Relaxed structures: Fm-3m TiN(100) on R-3m SrSn2As2(0001)

5 cells of TiN(100) on 3 of SrSn2As2(0001), with [001] along [1-210]; the film is strained by +3.9% and −0.1% in the plane and −0.5% along its normal. The learned potential PET-MAD placed the film on the substrate, for up to three pairs of terminations. DFT then relaxed up to 6 Å on each side of the interface, with the rest of the substrate held and the rest of the film rigid, and the same atoms of each slab alone.

The interface (12 As, 30 N, 12 Sn, 6 Sr and 30 Ti atoms), relaxed in r2SCAN+rVV10:
90
Lattice="4.2298 0 0 -2.1149 10.9892 0 0 0 43.2" pbc="T T F"
Sn -0.001 2.445 7.138
Sn 2.114 6.108 7.138
Sn -0.001 9.771 7.138
As 0 0.005 8.525
As 2.115 3.667 8.525
As 0 7.331 8.525
Sr 2.114 1.225 10.455
Sr -0.001 4.888 10.455
Sr 2.114 8.551 10.455
As 0 2.442 12.428
As 2.115 6.105 12.428
As 0 9.768 12.428
Sn 0 0 13.784
Sn 2.115 3.663 13.784
Sn 0 7.326 13.784
Sn 2.115 1.221 16.022
Sn 0 4.884 16.022
Sn 2.115 8.547 16.022
As 0 2.442 17.379
As 2.115 6.105 17.379
As 0 9.768 17.379
Sr 2.115 3.668 19.232
Sr 2.109 10.97 19.335
Sr 0.001 7.359 19.429
As 2.102 1.295 21.188
As 0.002 4.811 21.177
As 2.124 8.585 21.622
Sn -0.013 2.484 22.566
Sn 2.104 5.825 22.673
Sn -0.001 10.027 22.715
N 2.112 2.218 25.517
N -0.004 4.437 25.526
N 2.112 10.981 25.528
Ti -0.004 2.248 25.575
Ti 2.111 4.451 25.609
N 2.11 6.647 25.579
N -0.004 8.769 25.559
Ti -0.003 10.964 25.595
Ti -0.005 6.617 25.68
Ti 2.112 8.785 25.667
N 2.112 0.031 27.62
Ti -0.004 0.052 27.625
N -0.004 2.216 27.611
Ti 2.111 2.213 27.616
Ti -0.004 4.388 27.64
N 2.111 4.407 27.615
N -0.005 6.61 27.643
N 2.111 8.818 27.639
Ti 2.11 6.601 27.674
Ti -0.004 8.828 27.664
Ti 2.111 0.021 29.716
Ti -0.004 2.221 29.713
Ti 2.111 4.418 29.721
Ti -0.005 6.614 29.733
Ti 2.111 8.814 29.728
N -0.004 0.022 29.753
N 2.111 2.221 29.751
N -0.004 4.418 29.758
N 2.111 6.615 29.773
N -0.004 8.813 29.768
N 2.113 0.022 31.83
N -0.002 2.22 31.83
N 2.113 4.418 31.83
N -0.002 6.615 31.83
N 2.113 8.813 31.83
Ti -0.004 0.023 31.856
Ti 2.111 2.22 31.856
Ti -0.004 4.418 31.856
Ti 2.111 6.616 31.856
Ti -0.004 8.814 31.856
N -0.003 0.021 33.946
Ti 2.111 0.021 33.926
Ti -0.004 2.219 33.926
N 2.112 2.219 33.946
N -0.003 4.416 33.946
Ti 2.111 4.417 33.926
Ti -0.004 6.615 33.926
N 2.112 6.614 33.946
N -0.003 8.812 33.946
Ti 2.111 8.812 33.926
Ti -0.002 0.019 35.91
Ti 2.113 2.217 35.91
Ti -0.002 4.415 35.91
Ti 2.113 6.613 35.91
Ti -0.002 8.811 35.91
N 2.114 0.023 36.074
N -0.001 2.221 36.074
N 2.114 4.419 36.074
N -0.001 6.617 36.074
N 2.114 8.815 36.074

The strained slab of Fm-3m TiN(100) alone (30 N and 30 Ti atoms), relaxed in r2SCAN+rVV10:
60
Lattice="4.2298 0 0 -2.1149 10.9892 0 0 0 24" pbc="T T F"
N -0.004 0.032 6.711
N 2.111 2.23 6.711
N -0.004 4.428 6.711
N 2.111 6.625 6.711
N -0.004 8.824 6.711
Ti 2.111 0.032 6.866
Ti -0.004 2.23 6.866
Ti 2.111 4.428 6.866
Ti -0.004 6.625 6.866
Ti 2.111 8.823 6.866
N 2.111 0.032 8.835
N -0.004 2.23 8.835
N 2.111 4.428 8.835
N -0.004 6.625 8.835
N 2.111 8.824 8.835
Ti -0.004 0.034 8.862
Ti 2.111 2.23 8.862
Ti -0.004 4.428 8.862
Ti 2.111 6.627 8.862
Ti -0.004 8.823 8.862
Ti 2.111 0.033 10.923
Ti -0.004 2.23 10.923
Ti 2.111 4.428 10.923
Ti -0.004 6.626 10.924
Ti 2.111 8.823 10.924
N -0.004 0.033 10.971
N 2.111 2.23 10.97
N -0.004 4.428 10.971
N 2.111 6.626 10.97
N -0.004 8.823 10.971
N 2.112 0.033 13.037
N -0.003 2.231 13.037
N 2.112 4.428 13.037
N -0.003 6.626 13.037
N 2.112 8.824 13.037
Ti -0.005 0.034 13.064
Ti 2.11 2.231 13.064
Ti -0.005 4.429 13.064
Ti 2.11 6.627 13.064
Ti -0.005 8.825 13.064
Ti 2.11 0.032 15.134
Ti -0.005 2.23 15.134
Ti 2.11 4.428 15.134
Ti -0.005 6.626 15.134
Ti 2.11 8.823 15.134
N -0.004 0.032 15.154
N 2.111 2.229 15.154
N -0.004 4.427 15.154
N 2.111 6.625 15.154
N -0.004 8.823 15.154
Ti -0.003 0.03 17.117
Ti 2.112 2.228 17.117
Ti -0.003 4.426 17.117
Ti 2.112 6.624 17.117
Ti -0.003 8.822 17.117
N 2.113 0.034 17.282
N -0.002 2.232 17.282
N 2.113 4.43 17.282
N -0.002 6.628 17.282
N 2.113 8.825 17.282
